Relaxed crystal structures

Li2SrP2 (I4/mmm), relaxed in LAK:
{"group": "I4/mmm", "cell": {"a": 4.252, "c": 10.349}, "sites": [["Li", "4d", 0, 0.5, 0.25], ["Sr", "2a", 0, 0, 0], ["P", "4e", 0, 0, 0.3893]]}

Li2SrP2 (I4/mmm), relaxed in HSEsol:
{"group": "I4/mmm", "cell": {"a": 4.188, "c": 10.218}, "sites": [["Li", "4d", 0, 0.5, 0.25], ["Sr", "2a", 0, 0, 0], ["P", "4e", 0, 0, 0.3891]]}

Ba2SrZn2P4 (C2/m), relaxed in LAK:
{"group": "C2/m", "cell": {"a": 16.401, "b": 4.414, "c": 6.872, "beta": 112.05}, "sites": [["Ba", "4i", 0.1438, 0, 0.5784], ["Sr", "2a", 0, 0, 0], ["Zn", "4i", 0.3285, 0, 0.0345], ["P", "4i", 0.2015, 0, 0.1573], ["P", "4i", 0.4873, 0, 0.3256]]}

SrBe2P2 (I4/mmm), relaxed in LAK:
{"group": "I4/mmm", "cell": {"a": 3.679, "c": 12.595}, "sites": [["Sr", "2a", 0, 0, 0], ["Be", "4d", 0, 0.5, 0.25], ["P", "4e", 0, 0, 0.35]]}

Li4Sr3P4 (Immm), relaxed in LAK:
{"group": "Immm", "cell": {"a": 4.423, "b": 6.805, "c": 14.742}, "sites": [["Li", "8l", 0, 0.3044, 0.3222], ["Sr", "2a", 0, 0, 0], ["Sr", "4j", 0.5, 0, 0.3692], ["P", "4h", 0, 0.167, 0.5], ["P", "4i", 0, 0, 0.2116]]}

SrP (P-62m), relaxed in LAK:
{"group": "P-62m", "cell": {"a": 8.127, "c": 6.084}, "sites": [["Sr", "3f", 0.305, 0, 0], ["Sr", "3g", 0.64, 0, 0.5], ["P", "2e", 0, 0, 0.3147], ["P", "4h", "1/3", "2/3", 0.1906]]}

Li2CaP2 (I4/mmm), relaxed in LAK:
{"group": "I4/mmm", "cell": {"a": 4.071, "c": 10.423}, "sites": [["Li", "4d", 0, 0.5, 0.25], ["Ca", "2a", 0, 0, 0], ["P", "4e", 0, 0, 0.3917]]}

SrBe2P2 (P-3m1), relaxed in LAK:
{"group": "P-3m1", "cell": {"a": 3.832, "c": 6.947}, "sites": [["Sr", "1a", 0, 0, 0], ["Be", "2d", "1/3", "2/3", 0.3837], ["P", "2d", "1/3", "2/3", 0.7039]]}
